Relaxed structures from a DFT study of an adlayer of PhEt on Mo(111)

They can include metastable forms and reference structures, such as a clean host or a free molecule. Learned potentials proposed many of the starting structures, and made any amorphous part.

A slab (C16H20Mo108), relaxed in rev-vdW-DF2 with the first 54 atoms held:
144
Lattice="13.3588 0 0 -6.6794 11.5691 0 0 0 30" pbc="T T F"
Mo 0 2.571 6
Mo 4.453 2.571 6
Mo 8.906 2.571 6
Mo -2.226 6.427 6
Mo 2.227 6.427 6
Mo 6.679 6.427 6
Mo -4.453 10.284 6
Mo 0 10.284 6
Mo 4.453 10.284 6
Mo 2.227 1.286 6.909
Mo 6.679 1.286 6.909
Mo 11.132 1.286 6.909
Mo 0 5.142 6.909
Mo 4.453 5.142 6.909
Mo 8.906 5.142 6.909
Mo -2.226 8.998 6.909
Mo 2.226 8.998 6.909
Mo 6.679 8.998 6.909
Mo 0 0 7.818
Mo 4.453 0 7.818
Mo 8.906 0 7.818
Mo -2.227 3.856 7.818
Mo 2.226 3.856 7.818
Mo 6.679 3.856 7.818
Mo -4.453 7.713 7.818
Mo 0 7.713 7.818
Mo 4.453 7.713 7.818
Mo 0 2.571 8.727
Mo 4.453 2.571 8.727
Mo 8.906 2.571 8.727
Mo -2.226 6.427 8.727
Mo 2.227 6.427 8.727
Mo 6.679 6.427 8.727
Mo -4.453 10.284 8.727
Mo 0 10.284 8.727
Mo 4.453 10.284 8.727
Mo 2.227 1.286 9.636
Mo 6.679 1.286 9.636
Mo 11.132 1.286 9.636
Mo 0 5.142 9.636
Mo 4.453 5.142 9.636
Mo 8.906 5.142 9.636
Mo -2.226 8.998 9.636
Mo 2.226 8.998 9.636
Mo 6.679 8.998 9.636
Mo 0 0 10.545
Mo 4.453 0 10.545
Mo 8.906 0 10.545
Mo -2.227 3.856 10.545
Mo 2.226 3.856 10.545
Mo 6.679 3.856 10.545
Mo -4.453 7.713 10.545
Mo 0 7.713 10.545
Mo 4.453 7.713 10.545
Mo 0.003 2.57 11.462
Mo 4.453 2.57 11.459
Mo 8.903 2.569 11.463
Mo -2.228 6.428 11.452
Mo 2.227 6.425 11.464
Mo 6.678 6.427 11.462
Mo -4.452 10.287 11.463
Mo 0 10.286 11.465
Mo 4.452 10.284 11.465
Mo 2.231 1.287 12.399
Mo 6.68 1.286 12.403
Mo 11.133 1.282 12.386
Mo 0.001 5.142 12.395
Mo 4.456 5.138 12.397
Mo 8.906 5.139 12.394
Mo -2.222 8.999 12.398
Mo 2.229 8.997 12.392
Mo 6.677 9 12.383
Mo 0.022 0.013 13.308
Mo 8.884 0.011 13.31
Mo 2.21 3.866 13.281
Mo 6.698 3.868 13.281
Mo 11.131 3.853 13.271
Mo -4.455 7.717 13.267
Mo 0.002 7.713 13.281
Mo 4.452 7.686 13.303
Mo -2.226 11.549 13.287
Mo -0.004 2.581 14.24
Mo 4.457 2.57 14.166
Mo 8.913 2.58 14.236
Mo -2.224 6.428 14.152
Mo 2.219 6.426 14.233
Mo 6.689 6.426 14.22
Mo -4.445 10.285 14.236
Mo -0.009 10.278 14.241
Mo 4.452 10.28 14.24
Mo 11.137 1.263 15.009
Mo 2.248 9.002 15.009
Mo 6.656 9.01 15.004
Mo 2.247 1.302 15.11
Mo 6.658 1.304 15.114
Mo 4.453 5.11 15.105
Mo -0.036 5.166 15.11
Mo 8.943 5.173 15.121
Mo -2.221 8.954 15.118
Mo 8.877 7.748 15.746
Mo 4.453 0 15.777
Mo 11.137 3.83 15.757
Mo 2.225 3.862 15.77
Mo 6.671 3.864 15.778
Mo 0.007 7.697 15.792
Mo 4.458 7.747 15.773
Mo 2.248 11.557 15.751
Mo 6.66 11.557 15.752
H 5.823 6.829 17.44
C 3.003 2.591 17.543
C 5.904 2.606 17.535
C 3.719 3.854 17.537
C -1.557 5.158 17.513
C 10.347 5.16 17.493
C 9.62 6.431 17.495
C -2.995 7.679 17.511
C 3.734 1.325 17.552
C 5.175 1.334 17.551
C 5.197 3.888 17.563
C -0.791 6.416 17.611
C -1.529 7.665 17.553
H 1.767 7.775 17.754
H 9.858 4.343 18.042
H 3.24 0.498 18.081
H 5.675 0.514 18.086
H 2.045 2.579 18.082
H 6.85 2.584 18.097
H -1.106 4.328 18.079
H 3.237 4.66 18.107
H 8.674 6.427 18.056
H -3.46 8.507 18.065
H -1.093 8.509 18.102
H 0.975 5.422 18.316
H 4.26 6.46 18.302
H 6.931 4.904 18.369
C 5.36 6.38 18.351
C 5.827 4.931 18.492
C 0.372 6.306 18.603
C 1.293 7.516 18.726
H 0.769 8.412 19.092
H 5.695 6.991 19.203
H 2.114 7.308 19.43
H 5.646 4.601 19.536
H -0.056 6.079 19.601

A slab (C16H20Mo108), relaxed in rev-vdW-DF2 with the first 54 atoms held:
144
Lattice="13.3588 0 0 -6.6794 11.5691 0 0 0 30" pbc="T T F"
Mo 0 2.571 6
Mo 4.453 2.571 6
Mo 8.906 2.571 6
Mo -2.226 6.427 6
Mo 2.227 6.427 6
Mo 6.679 6.427 6
Mo -4.453 10.284 6
Mo 0 10.284 6
Mo 4.453 10.284 6
Mo 2.227 1.286 6.909
Mo 6.679 1.286 6.909
Mo 11.132 1.286 6.909
Mo 0 5.142 6.909
Mo 4.453 5.142 6.909
Mo 8.906 5.142 6.909
Mo -2.226 8.998 6.909
Mo 2.226 8.998 6.909
Mo 6.679 8.998 6.909
Mo 0 0 7.818
Mo 4.453 0 7.818
Mo 8.906 0 7.818
Mo -2.227 3.856 7.818
Mo 2.226 3.856 7.818
Mo 6.679 3.856 7.818
Mo -4.453 7.713 7.818
Mo 0 7.713 7.818
Mo 4.453 7.713 7.818
Mo 0 2.571 8.727
Mo 4.453 2.571 8.727
Mo 8.906 2.571 8.727
Mo -2.226 6.427 8.727
Mo 2.227 6.427 8.727
Mo 6.679 6.427 8.727
Mo -4.453 10.284 8.727
Mo 0 10.284 8.727
Mo 4.453 10.284 8.727
Mo 2.227 1.286 9.636
Mo 6.679 1.286 9.636
Mo 11.132 1.286 9.636
Mo 0 5.142 9.636
Mo 4.453 5.142 9.636
Mo 8.906 5.142 9.636
Mo -2.226 8.998 9.636
Mo 2.226 8.998 9.636
Mo 6.679 8.998 9.636
Mo 0 0 10.545
Mo 4.453 0 10.545
Mo 8.906 0 10.545
Mo -2.227 3.856 10.545
Mo 2.226 3.856 10.545
Mo 6.679 3.856 10.545
Mo -4.453 7.713 10.545
Mo 0 7.713 10.545
Mo 4.453 7.713 10.545
Mo 0.003 2.567 11.461
Mo 4.451 2.57 11.463
Mo 8.904 2.571 11.452
Mo -2.226 6.431 11.462
Mo 2.225 6.431 11.465
Mo 6.679 6.429 11.46
Mo -4.452 10.281 11.461
Mo -0.004 10.284 11.47
Mo 4.455 10.284 11.465
Mo 2.232 1.277 12.39
Mo 6.678 1.282 12.398
Mo 11.135 1.28 12.396
Mo 0.002 5.145 12.383
Mo 4.449 5.145 12.383
Mo 8.909 5.142 12.393
Mo -2.224 8.999 12.404
Mo 2.226 9 12.393
Mo 6.684 8.998 12.402
Mo 4.469 0.012 13.289
Mo 8.903 0 13.281
Mo 13.347 0.003 13.286
Mo 2.224 3.839 13.298
Mo -2.223 3.856 13.274
Mo 6.677 3.857 13.265
Mo -0.022 7.728 13.313
Mo 4.472 7.731 13.307
Mo 8.906 7.687 13.275
Mo 8.905 2.567 14.149
Mo -0.01 2.576 14.228
Mo 4.461 2.568 14.223
Mo -2.228 6.409 14.234
Mo 2.225 6.43 14.244
Mo 6.679 6.427 14.23
Mo -4.439 10.268 14.171
Mo -0.014 10.304 14.248
Mo 4.452 10.295 14.245
Mo 0.016 5.145 15.012
Mo 4.432 5.151 15.003
Mo 2.225 8.984 15.012
Mo 2.217 1.271 15.061
Mo 6.72 1.313 15.128
Mo 11.118 1.303 15.092
Mo 8.908 5.084 15.117
Mo -2.25 9.009 15.117
Mo 6.706 9.012 15.118
Mo 2.217 3.889 15.747
Mo 6.646 3.882 15.748
Mo 0.048 0.004 15.783
Mo 4.419 0.006 15.835
Mo 8.911 -0.001 15.788
Mo -2.201 3.84 15.769
Mo 0.022 7.698 15.755
Mo 4.426 7.702 15.75
Mo 8.903 7.68 15.764
H 4.672 1.348 17.405
C 8.12 1.344 17.522
C 7.401 2.625 17.513
C 9.619 3.844 17.52
C 8.154 3.875 17.502
C 8.156 8.963 17.538
C 9.572 1.312 17.569
C 10.315 2.574 17.552
C -3.751 8.896 17.555
C -2.97 10.135 17.584
C -5.874 10.268 17.556
C -5.089 11.486 17.601
C -3.629 11.412 17.657
H 2.466 2.579 17.881
H 3.174 10.739 17.924
H 7.609 0.541 18.072
H 1.137 0.764 18.129
H 6.479 2.636 18.111
H 11.261 2.556 18.112
H 7.704 4.708 18.059
H 10.097 4.672 18.061
H -3.306 8.057 18.108
H 7.627 8.164 18.075
H -1.997 10.059 18.085
H 6.531 10.288 18.1
H 11.287 0.164 18.154
C 3.906 0.976 18.192
C 10.197 0.154 18.334
C 3.175 2.225 18.66
H 3.876 3.045 18.868
H 4.556 0.595 19
H 2.588 2.024 19.569
C 9.902 0.18 19.84
H 8.824 0.087 20.04
H 10.245 1.129 20.281
H 3.736 10.922 20.353

A slab (C24H30Mo108), relaxed in rev-vdW-DF2 with the first 54 atoms held:
162
Lattice="13.3588 0 0 -6.6794 11.5691 0 0 0 30" pbc="T T F"
Mo 0 2.571 6
Mo 4.453 2.571 6
Mo 8.906 2.571 6
Mo -2.226 6.427 6
Mo 2.227 6.427 6
Mo 6.679 6.427 6
Mo -4.453 10.284 6
Mo 0 10.284 6
Mo 4.453 10.284 6
Mo 2.227 1.286 6.909
Mo 6.679 1.286 6.909
Mo 11.132 1.286 6.909
Mo 0 5.142 6.909
Mo 4.453 5.142 6.909
Mo 8.906 5.142 6.909
Mo -2.226 8.998 6.909
Mo 2.226 8.998 6.909
Mo 6.679 8.998 6.909
Mo 0 0 7.818
Mo 4.453 0 7.818
Mo 8.906 0 7.818
Mo -2.227 3.856 7.818
Mo 2.226 3.856 7.818
Mo 6.679 3.856 7.818
Mo -4.453 7.713 7.818
Mo 0 7.713 7.818
Mo 4.453 7.713 7.818
Mo 0 2.571 8.727
Mo 4.453 2.571 8.727
Mo 8.906 2.571 8.727
Mo -2.226 6.427 8.727
Mo 2.227 6.427 8.727
Mo 6.679 6.427 8.727
Mo -4.453 10.284 8.727
Mo 0 10.284 8.727
Mo 4.453 10.284 8.727
Mo 2.227 1.286 9.636
Mo 6.679 1.286 9.636
Mo 11.132 1.286 9.636
Mo 0 5.142 9.636
Mo 4.453 5.142 9.636
Mo 8.906 5.142 9.636
Mo -2.226 8.998 9.636
Mo 2.226 8.998 9.636
Mo 6.679 8.998 9.636
Mo 0 0 10.545
Mo 4.453 0 10.545
Mo 8.906 0 10.545
Mo -2.227 3.856 10.545
Mo 2.226 3.856 10.545
Mo 6.679 3.856 10.545
Mo -4.453 7.713 10.545
Mo 0 7.713 10.545
Mo 4.453 7.713 10.545
Mo 0.001 2.571 11.461
Mo 4.449 2.571 11.467
Mo 8.9 2.567 11.46
Mo -2.225 6.425 11.463
Mo 2.228 6.434 11.46
Mo 6.68 6.425 11.453
Mo -4.449 10.282 11.461
Mo -0.004 10.282 11.476
Mo 4.454 10.289 11.462
Mo 2.235 1.284 12.387
Mo 6.672 1.274 12.401
Mo 11.131 1.282 12.389
Mo 0.005 5.148 12.381
Mo 4.45 5.143 12.388
Mo 8.909 5.13 12.384
Mo -2.217 8.995 12.399
Mo 2.224 9.006 12.397
Mo 6.689 9.003 12.384
Mo -0.007 0.011 13.289
Mo 4.471 0.01 13.302
Mo 2.225 3.85 13.294
Mo -2.217 3.859 13.287
Mo 6.65 3.859 13.267
Mo -0.017 7.725 13.295
Mo 4.48 7.739 13.258
Mo 8.911 7.682 13.262
Mo 2.218 11.543 13.294
Mo 8.888 2.557 14.148
Mo 0.001 2.577 14.203
Mo 4.44 2.575 14.22
Mo -2.226 6.409 14.207
Mo 6.684 6.424 14.188
Mo 2.231 6.454 14.152
Mo -4.431 10.273 14.153
Mo 4.469 10.298 14.207
Mo -0.008 10.274 14.251
Mo 2.217 1.278 15.068
Mo 6.709 1.302 15.137
Mo 11.12 1.302 15.069
Mo 0.019 5.144 15.059
Mo 8.906 5.067 15.104
Mo 4.397 5.184 15.101
Mo 2.235 8.947 15.13
Mo -2.262 9.006 15.12
Mo 6.755 9.042 15.112
Mo 6.625 3.88 15.743
Mo 8.909 7.638 15.739
Mo 4.531 7.759 15.728
Mo 0.06 0.034 15.786
Mo 8.916 0.011 15.803
Mo 11.125 3.805 15.784
Mo 2.186 3.921 15.795
Mo 0.009 7.669 15.839
Mo -2.277 11.563 15.845
H 4.606 1.335 17.467
C 8.036 1.323 17.522
C 7.314 2.603 17.505
C 9.535 3.828 17.528
C 8.069 3.853 17.5
C 3.005 5.3 17.531
C 3.798 6.533 17.487
H -1.256 7.183 17.474
C 3.13 7.835 17.493
C 1.664 7.892 17.537
C -3.786 8.814 17.531
C 8.113 8.904 17.486
C -5.897 10.222 17.518
C 9.486 1.305 17.588
C 10.234 2.565 17.584
C 1.567 5.375 17.619
C -2.984 10.039 17.562
C -5.087 11.422 17.601
C 0.899 6.674 17.666
H 3.181 10.717 17.68
C -3.627 11.324 17.662
H 4.746 6.484 18.044
H 7.574 8.117 18.034
H 11.214 0.168 18.143
H 7.516 0.517 18.056
H 6.388 2.614 18.098
H 3.481 4.476 18.069
H 7.618 4.686 18.06
H 9.989 4.663 18.07
H -3.377 7.984 18.127
H 3.633 8.62 18.079
H 1.255 8.768 18.059
H -2.019 9.944 18.078
H 6.51 10.251 18.067
C 10.116 0.095 18.247
H 1.151 0.689 18.156
H 2.473 2.471 18.191
H 11.17 2.543 18.161
H 1.071 4.565 18.166
H -1.126 4.781 18.237
C 3.916 0.85 18.258
C -0.481 6.855 18.267
C 3.166 2 18.911
C -1.073 5.627 18.944
H 4.622 0.405 18.981
H -0.462 7.701 18.976
H 3.862 2.771 19.273
H -2.088 5.831 19.313
C 3.046 11.442 19.714
H 2.576 1.641 19.768
H -0.452 5.32 19.799
H 1.965 11.269 19.823
H 3.572 10.571 20.132
H 9.985 0.758 20.315

A slab (C24H30Mo108), relaxed in rev-vdW-DF2 with the first 54 atoms held:
162
Lattice="13.3588 0 0 -6.6794 11.5691 0 0 0 30" pbc="T T F"
Mo 0 2.571 6
Mo 4.453 2.571 6
Mo 8.906 2.571 6
Mo -2.226 6.427 6
Mo 2.227 6.427 6
Mo 6.679 6.427 6
Mo -4.453 10.284 6
Mo 0 10.284 6
Mo 4.453 10.284 6
Mo 2.227 1.286 6.909
Mo 6.679 1.286 6.909
Mo 11.132 1.286 6.909
Mo 0 5.142 6.909
Mo 4.453 5.142 6.909
Mo 8.906 5.142 6.909
Mo -2.226 8.998 6.909
Mo 2.226 8.998 6.909
Mo 6.679 8.998 6.909
Mo 0 0 7.818
Mo 4.453 0 7.818
Mo 8.906 0 7.818
Mo -2.227 3.856 7.818
Mo 2.226 3.856 7.818
Mo 6.679 3.856 7.818
Mo -4.453 7.713 7.818
Mo 0 7.713 7.818
Mo 4.453 7.713 7.818
Mo 0 2.571 8.727
Mo 4.453 2.571 8.727
Mo 8.906 2.571 8.727
Mo -2.226 6.427 8.727
Mo 2.227 6.427 8.727
Mo 6.679 6.427 8.727
Mo -4.453 10.284 8.727
Mo 0 10.284 8.727
Mo 4.453 10.284 8.727
Mo 2.227 1.286 9.636
Mo 6.679 1.286 9.636
Mo 11.132 1.286 9.636
Mo 0 5.142 9.636
Mo 4.453 5.142 9.636
Mo 8.906 5.142 9.636
Mo -2.226 8.998 9.636
Mo 2.226 8.998 9.636
Mo 6.679 8.998 9.636
Mo 0 0 10.545
Mo 4.453 0 10.545
Mo 8.906 0 10.545
Mo -2.227 3.856 10.545
Mo 2.226 3.856 10.545
Mo 6.679 3.856 10.545
Mo -4.453 7.713 10.545
Mo 0 7.713 10.545
Mo 4.453 7.713 10.545
Mo 0 2.569 11.469
Mo 4.453 2.574 11.464
Mo 8.908 2.569 11.459
Mo -2.226 6.428 11.461
Mo 2.224 6.428 11.46
Mo 6.679 6.426 11.46
Mo -4.452 10.287 11.46
Mo 0 10.284 11.459
Mo 4.454 10.284 11.463
Mo 2.228 1.286 12.395
Mo 6.685 1.287 12.39
Mo 11.139 1.283 12.399
Mo 0.001 5.136 12.395
Mo 4.45 5.141 12.39
Mo 8.911 5.138 12.387
Mo -2.226 9 12.39
Mo 2.229 8.995 12.39
Mo 6.682 9.001 12.388
Mo 4.476 0.018 13.277
Mo 13.339 0.013 13.293
Mo 2.224 3.832 13.292
Mo -2.203 3.865 13.289
Mo 6.664 3.867 13.284
Mo -0.024 7.724 13.276
Mo 4.468 7.724 13.283
Mo 8.906 7.694 13.283
Mo 2.229 11.541 13.277
Mo 8.908 2.565 14.15
Mo 0.005 2.566 14.235
Mo 4.46 2.58 14.215
Mo -2.23 6.435 14.212
Mo 2.213 6.425 14.15
Mo 6.684 6.42 14.2
Mo -4.453 10.291 14.151
Mo 0.004 10.28 14.206
Mo 4.457 10.28 14.217
Mo 2.229 1.235 15.116
Mo 6.728 1.318 15.111
Mo 11.088 1.312 15.12
Mo 8.913 5.109 15.082
Mo 0.036 5.162 15.114
Mo 4.421 5.168 15.079
Mo 2.228 8.938 15.12
Mo -2.282 9.032 15.111
Mo 6.711 9.003 15.079
Mo 4.483 0.021 15.758
Mo -2.235 3.872 15.777
Mo 2.226 3.866 15.801
Mo 6.698 3.87 15.789
Mo -0.039 7.731 15.759
Mo 4.46 7.687 15.772
Mo 8.879 7.713 15.775
Mo 2.224 11.537 15.759
Mo -6.673 11.556 15.803
C 1.581 0.025 17.536
C 8.184 1.254 17.516
C 9.642 1.255 17.512
C 7.452 2.526 17.534
C 10.37 2.531 17.524
C 1.416 5.212 17.534
C 0.709 6.496 17.527
C 1.465 7.738 17.511
C 2.934 7.704 17.518
C -3.711 9.027 17.532
C -2.938 10.276 17.506
C -3.631 11.56 17.525
C 8.164 3.788 17.57
C 9.633 3.781 17.552
C 2.862 5.169 17.578
C 3.627 6.424 17.55
C -5.159 9.074 17.563
C -5.861 10.363 17.578
H 3.114 3.011 17.81
H 6.502 5.185 17.831
H 5.472 11.172 17.75
H 7.708 0.445 18.089
H 10.118 0.45 18.091
H 3.531 0.782 18.118
H 1.15 0.881 18.072
H 6.499 2.491 18.08
H 11.319 2.519 18.079
H 4.557 3.963 18.12
H 0.891 4.407 18.065
H 10.097 4.602 18.12
H 8.091 5.85 18.148
H 4.556 6.4 18.142
H -0.232 6.508 18.097
H -3.24 8.2 18.082
H 7.699 8.28 18.135
H 3.404 8.517 18.089
H 1.022 8.577 18.067
H 5.631 9.463 18.127
H -1.989 10.237 18.06
C 3.467 3.97 18.288
C 7.488 4.936 18.303
C 6.148 10.43 18.267
C 3.153 3.894 19.788
C 7.264 4.688 19.801
C 6.203 10.802 19.755
H -0.052 0.236 19.904
H 2.072 3.813 19.97
H 6.592 3.835 19.972
H 3.643 3.021 20.247
H 5.195 10.79 20.199
H 8.22 4.466 20.3
H 3.513 4.8 20.299
H 6.819 5.573 20.283
H 6.832 10.086 20.303

A slab (C24H30Mo108), relaxed in rev-vdW-DF2 with the first 54 atoms held:
162
Lattice="13.3588 0 0 -6.6794 11.5691 0 0 0 30" pbc="T T F"
Mo 0 2.571 6
Mo 4.453 2.571 6
Mo 8.906 2.571 6
Mo -2.226 6.427 6
Mo 2.227 6.427 6
Mo 6.679 6.427 6
Mo -4.453 10.284 6
Mo 0 10.284 6
Mo 4.453 10.284 6
Mo 2.227 1.286 6.909
Mo 6.679 1.286 6.909
Mo 11.132 1.286 6.909
Mo 0 5.142 6.909
Mo 4.453 5.142 6.909
Mo 8.906 5.142 6.909
Mo -2.226 8.998 6.909
Mo 2.226 8.998 6.909
Mo 6.679 8.998 6.909
Mo 0 0 7.818
Mo 4.453 0 7.818
Mo 8.906 0 7.818
Mo -2.227 3.856 7.818
Mo 2.226 3.856 7.818
Mo 6.679 3.856 7.818
Mo -4.453 7.713 7.818
Mo 0 7.713 7.818
Mo 4.453 7.713 7.818
Mo 0 2.571 8.727
Mo 4.453 2.571 8.727
Mo 8.906 2.571 8.727
Mo -2.226 6.427 8.727
Mo 2.227 6.427 8.727
Mo 6.679 6.427 8.727
Mo -4.453 10.284 8.727
Mo 0 10.284 8.727
Mo 4.453 10.284 8.727
Mo 2.227 1.286 9.636
Mo 6.679 1.286 9.636
Mo 11.132 1.286 9.636
Mo 0 5.142 9.636
Mo 4.453 5.142 9.636
Mo 8.906 5.142 9.636
Mo -2.226 8.998 9.636
Mo 2.226 8.998 9.636
Mo 6.679 8.998 9.636
Mo 0 0 10.545
Mo 4.453 0 10.545
Mo 8.906 0 10.545
Mo -2.227 3.856 10.545
Mo 2.226 3.856 10.545
Mo 6.679 3.856 10.545
Mo -4.453 7.713 10.545
Mo 0 7.713 10.545
Mo 4.453 7.713 10.545
Mo 0.003 2.574 11.466
Mo 4.453 2.571 11.461
Mo 8.901 2.571 11.467
Mo -2.228 6.422 11.46
Mo 2.225 6.426 11.467
Mo 6.676 6.43 11.463
Mo -4.452 10.281 11.456
Mo 0 10.278 11.462
Mo 4.448 10.289 11.459
Mo 2.234 1.289 12.389
Mo 6.682 1.284 12.392
Mo 11.132 1.292 12.392
Mo 0.005 5.136 12.4
Mo 4.456 5.142 12.389
Mo 8.903 5.136 12.392
Mo -2.22 8.982 12.385
Mo 2.227 8.995 12.394
Mo 6.675 9.005 12.379
Mo 0.02 0.023 13.272
Mo 8.879 0.014 13.278
Mo 11.127 3.828 13.282
Mo 2.216 3.867 13.299
Mo 6.696 3.874 13.292
Mo 0.018 7.707 13.301
Mo 4.447 7.705 13.289
Mo 8.886 7.715 13.266
Mo -2.225 11.539 13.264
Mo 4.451 10.309 14.149
Mo 0.014 2.562 14.225
Mo 4.476 2.566 14.153
Mo 8.877 2.579 14.224
Mo -2.227 6.412 14.153
Mo 2.229 6.439 14.228
Mo 6.685 6.429 14.207
Mo -4.457 10.29 14.189
Mo -0.004 10.254 14.21
Mo 11.126 1.23 15.125
Mo 2.288 1.315 15.107
Mo 6.621 1.309 15.12
Mo -0.018 5.147 15.107
Mo 4.45 5.136 15.069
Mo 8.946 5.169 15.14
Mo -2.224 8.927 15.092
Mo 2.25 9.014 15.101
Mo 6.641 9.027 15.055
Mo 8.881 7.749 15.741
Mo -2.231 11.499 15.738
Mo 0.03 0.019 15.792
Mo 11.139 3.832 15.76
Mo 2.29 3.868 15.794
Mo 6.642 3.88 15.838
Mo -0.022 7.644 15.826
Mo 4.469 7.78 15.786
Mo 2.184 11.56 15.757
C 10.33 0.098 17.498
C 11.795 0.195 17.521
C 5.197 1.127 17.501
C 3.735 1.194 17.498
C 5.978 2.366 17.543
C 3.059 2.502 17.53
C -1.674 5.082 17.54
C 10.226 5.119 17.475
H 6.876 5.199 17.468
C 9.543 6.42 17.487
C -3.028 7.645 17.525
C 3.014 10.353 17.524
C 3.848 3.714 17.602
C -1.565 7.581 17.596
C 3.844 9.138 17.558
C 5.28 9.253 17.568
C 5.915 10.562 17.613
H -5.389 11.341 17.579
C 5.309 3.639 17.656
C -0.877 6.316 17.656
H 1.614 7.62 17.752
H 12.187 1.086 18.026
H 9.703 4.321 18.021
H 5.636 0.293 18.069
H 3.237 0.409 18.084
H 9.812 0.894 18.054
H 6.942 2.284 18.06
H 2.108 2.517 18.083
H -1.261 4.243 18.126
H 3.397 4.55 18.149
H 4.735 6.371 18.088
H 8.603 6.443 18.057
H -1.105 8.42 18.135
H -3.469 8.481 18.088
H 5.839 8.467 18.085
H 2.087 10.285 18.113
H 3.44 8.322 18.164
H -5.57 9.704 18.19
C -6.066 10.689 18.224
C 6.159 4.743 18.251
H 0.869 5.263 18.32
C 0.283 6.15 18.634
C 5.401 5.918 18.847
C 1.217 7.342 18.753
H 6.843 4.315 19.005
H 6.093 6.695 19.204
H 0.727 8.224 19.191
H 2.086 7.097 19.385
H -0.138 5.909 19.632
C -6.025 11.272 19.642
H 0.267 0.731 19.67
H 4.78 5.594 19.696
H -4.994 11.29 20.028
H 6.72 10.662 20.322

A slab (C24H30Mo108), relaxed in rev-vdW-DF2 with the first 54 atoms held:
162
Lattice="13.3588 0 0 -6.6794 11.5691 0 0 0 30" pbc="T T F"
Mo 0 2.571 6
Mo 4.453 2.571 6
Mo 8.906 2.571 6
Mo -2.226 6.427 6
Mo 2.227 6.427 6
Mo 6.679 6.427 6
Mo -4.453 10.284 6
Mo 0 10.284 6
Mo 4.453 10.284 6
Mo 2.227 1.286 6.909
Mo 6.679 1.286 6.909
Mo 11.132 1.286 6.909
Mo 0 5.142 6.909
Mo 4.453 5.142 6.909
Mo 8.906 5.142 6.909
Mo -2.226 8.998 6.909
Mo 2.226 8.998 6.909
Mo 6.679 8.998 6.909
Mo 0 0 7.818
Mo 4.453 0 7.818
Mo 8.906 0 7.818
Mo -2.227 3.856 7.818
Mo 2.226 3.856 7.818
Mo 6.679 3.856 7.818
Mo -4.453 7.713 7.818
Mo 0 7.713 7.818
Mo 4.453 7.713 7.818
Mo 0 2.571 8.727
Mo 4.453 2.571 8.727
Mo 8.906 2.571 8.727
Mo -2.226 6.427 8.727
Mo 2.227 6.427 8.727
Mo 6.679 6.427 8.727
Mo -4.453 10.284 8.727
Mo 0 10.284 8.727
Mo 4.453 10.284 8.727
Mo 2.227 1.286 9.636
Mo 6.679 1.286 9.636
Mo 11.132 1.286 9.636
Mo 0 5.142 9.636
Mo 4.453 5.142 9.636
Mo 8.906 5.142 9.636
Mo -2.226 8.998 9.636
Mo 2.226 8.998 9.636
Mo 6.679 8.998 9.636
Mo 0 0 10.545
Mo 4.453 0 10.545
Mo 8.906 0 10.545
Mo -2.227 3.856 10.545
Mo 2.226 3.856 10.545
Mo 6.679 3.856 10.545
Mo -4.453 7.713 10.545
Mo 0 7.713 10.545
Mo 4.453 7.713 10.545
Mo 0.001 2.57 11.46
Mo 4.451 2.572 11.466
Mo 8.902 2.568 11.461
Mo -2.224 6.426 11.461
Mo 2.228 6.433 11.459
Mo 6.678 6.425 11.455
Mo -4.452 10.281 11.46
Mo -0.003 10.285 11.474
Mo 4.453 10.288 11.465
Mo 2.235 1.28 12.383
Mo 6.676 1.278 12.399
Mo 11.132 1.28 12.391
Mo 0.005 5.147 12.384
Mo 4.452 5.143 12.39
Mo 8.909 5.132 12.385
Mo -2.22 8.998 12.397
Mo 2.225 9.007 12.398
Mo 6.685 9 12.388
Mo 4.469 0.011 13.298
Mo 13.349 0.007 13.29
Mo 2.227 3.846 13.287
Mo -2.212 3.862 13.283
Mo 6.654 3.862 13.272
Mo -0.018 7.73 13.29
Mo 4.475 7.737 13.269
Mo 8.907 7.679 13.262
Mo 2.22 11.546 13.298
Mo 2.23 6.446 14.149
Mo 0.007 2.575 14.199
Mo 4.445 2.574 14.216
Mo 8.894 2.561 14.15
Mo -2.223 6.41 14.204
Mo 6.679 6.424 14.196
Mo -4.438 10.269 14.153
Mo -0.011 10.288 14.246
Mo 4.462 10.295 14.216
Mo 2.218 1.268 15.063
Mo 6.706 1.303 15.126
Mo 11.121 1.304 15.073
Mo 0.028 5.149 15.069
Mo 8.91 5.064 15.114
Mo 4.4 5.176 15.106
Mo -2.272 9.014 15.111
Mo 2.225 8.952 15.129
Mo 6.742 9.033 15.117
Mo 8.906 7.638 15.738
Mo 4.5 7.748 15.744
Mo 0.057 0.025 15.786
Mo 4.403 -0.001 15.846
Mo 8.909 0.024 15.812
Mo 11.151 3.812 15.778
Mo 2.195 3.889 15.784
Mo 6.639 3.873 15.753
Mo -0.002 7.695 15.8
H 4.606 1.341 17.47
C 8.072 1.373 17.543
C 7.371 2.663 17.529
C 8.141 3.905 17.5
C 9.609 3.855 17.529
C 2.997 5.256 17.531
C 3.749 6.513 17.502
C 1.574 7.803 17.52
C 3.043 7.791 17.502
C -3.786 8.812 17.529
C 8.114 8.904 17.487
C -5.892 10.225 17.52
C 9.517 1.328 17.592
C 10.287 2.576 17.578
C 1.553 5.279 17.579
C 0.833 6.557 17.585
C -2.981 10.034 17.566
C -5.078 11.423 17.599
H -1.223 7.312 17.692
H 3.19 10.73 17.654
C -3.618 11.32 17.668
H 7.575 8.12 18.036
H 11.232 0.163 18.13
H 7.539 0.573 18.074
H 11.227 2.541 18.147
H 6.449 2.691 18.131
H 3.492 4.448 18.077
H 7.704 4.748 18.054
H 10.087 4.677 18.081
H -1.012 5.628 18.15
H 4.697 6.49 18.061
H -3.376 7.976 18.117
H 3.516 8.591 18.091
H 1.135 8.657 18.054
H -2.014 9.935 18.076
H 6.519 10.257 18.076
C 10.134 0.102 18.233
H 1.162 0.694 18.15
H 2.481 2.461 18.234
H 1.066 4.48 18.156
C 3.928 0.843 18.263
C -0.527 6.615 18.252
C 3.181 1.982 18.94
H 4.645 0.392 18.973
H 3.878 2.749 19.306
C -0.513 7.06 19.721
C 3.061 11.428 19.697
H 2.6 1.608 19.797
H -0.12 8.081 19.83
H 1.98 11.261 19.802
H -1.528 7.04 20.146
H 3.581 10.545 20.1
H 10.008 0.731 20.313
H 0.126 6.39 20.316
